Relaxed crystal structures

Rb2CrCl5·H2O (Pnma), relaxed in r2SCAN+U:
{"group": "Pnma", "cell": {"a": 13.842, "b": 9.562, "c": 7.464}, "sites": [["Rb", "8d", 0.1493, 0.0019, 0.1391], ["Cr", "4c", 0.3963, 0.25, 0.1944], ["O", "4c", 0.0188, 0.25, 0.4561], ["H", "8d", 0.0351, 0.1674, 0.5269], ["Cl", "4c", 0.2585, 0.25, 0.3762], ["Cl", "4c", 0.2989, 0.25, 0.9351], ["Cl", "4c", 0.4925, 0.25, 0.4567], ["Cl", "8d", 0.0973, 0.5025, 0.6888]]}

Cr(OH)Cl2 (Fddd), relaxed in r2SCAN+U:
{"group": "Fddd", "origin": 2, "cell": {"a": 7.509, "b": 9.545, "c": 19.456}, "sites": [["Cr", "16g", 0.125, 0.125, 0.704], ["O", "16e", 0.7839, 0.125, 0.125], ["H", "16e", 0.9116, 0.125, 0.125], ["Cl", "32h", 0.6413, 0.3727, 0.0362]]}

Cr2WO4Cl4 (I41/amd), relaxed in r2SCAN+U:
{"group": "I4_1/amd", "origin": 2, "cell": {"a": 6.883, "c": 23.866}, "sites": [["Cr", "8c", 0, 0, 0], ["W", "4a", 0, 0.75, 0.125], ["O", "16h", 0, 0.5413, 0.0811], ["Cl", "16h", 0, 0.4849, 0.7399]]}

Cr(OH)Cl2·H2O (I41), relaxed in r2SCAN+U:
{"group": "I4_1", "cell": {"a": 6.934, "c": 20.792}, "sites": [["Cr", "8b", 0.2501, 0.0013, 0], ["Cl", "8b", 0.0003, 0.2361, 0.9965], ["Cl", "8b", 0.5014, 0.233, 0.0059], ["O", "8b", 0.2349, -0.0083, 0.0964], ["O", "8b", 0.2601, 1.009, 0.9072], ["H", "8b", 0.1656, 0.0984, 0.119], ["H", "8b", 0.1697, 0.8772, 0.1149], ["H", "8b", 0.1402, 0.056, 0.8898]]}

Cr2(OH)3Cl3 (Cm), relaxed in r2SCAN+U:
{"group": "Cm", "cell": {"a": 5.578, "b": 9.787, "c": 6.111, "beta": 111.17}, "sites": [["Cr", "4b", 0, 0.1634, 0], ["Cl", "2a", 0.9594, 0, 0.2678], ["Cl", "4b", 0.556, 0.1676, 0.7422], ["O", "2a", 0.0624, 0, 0.8394], ["O", "4b", 0.8676, 0.307, 0.158], ["H", "2a", 0.2319, 0, 0.8296], ["H", "4b", 0.939, 0.3139, 0.3273]]}

CrBrCl2 (Cmcm), relaxed in r2SCAN:
{"group": "Cmcm", "cell": {"a": 11.092, "b": 6.583, "c": 5.943}, "sites": [["Cr", "4a", 0, 0, 0], ["Br", "4c", 0, 0.3061, 0.25], ["Cl", "8g", 0.1435, 0.867, 0.25]]}

Cr2Br3Cl3 (R32), relaxed in r2SCAN+U:
{"group": "R32", "cell": {"a": 6.208, "c": 17.203}, "sites": [["Cr", "6c", 0, 0, 0.0939], ["Br", "9d", 0.3092, 0, 0], ["Cl", "9e", 0.6592, 0, 0.5]]}

Cr2(OH)3Cl3 (Fdd2), relaxed in r2SCAN+U:
{"group": "Fdd2", "cell": {"a": 9.324, "b": 19.385, "c": 6.822}, "sites": [["Cr", "16b", 0.0045, 0.0849, 0], ["O", "8a", 0, 0, 0.8392], ["H", "8a", 0, 0, 0.6982], ["Cl", "8a", 0, 0, 0.2485], ["O", "16b", 0.0454, 0.1529, 0.2136], ["H", "16b", 0.9972, 0.1968, 0.2025], ["Cl", "16b", 0.262, 0.0833, 0.9987]]}

Cr(OH)Cl2 (C2/c), relaxed in r2SCAN+U:
{"group": "C2/c", "cell": {"a": 7.299, "b": 9.591, "c": 10.378, "beta": 110.87}, "sites": [["Cr", "8f", 0.4222, 0.8772, 0.0941], ["O", "8f", 0.329, 0.8731, 0.2494], ["H", "8f", 0.2322, 0.9416, 0.2499], ["Cl", "8f", 0.4007, 0.6294, 0.0761], ["Cl", "8f", 0.4255, 0.1205, 0.0748]]}
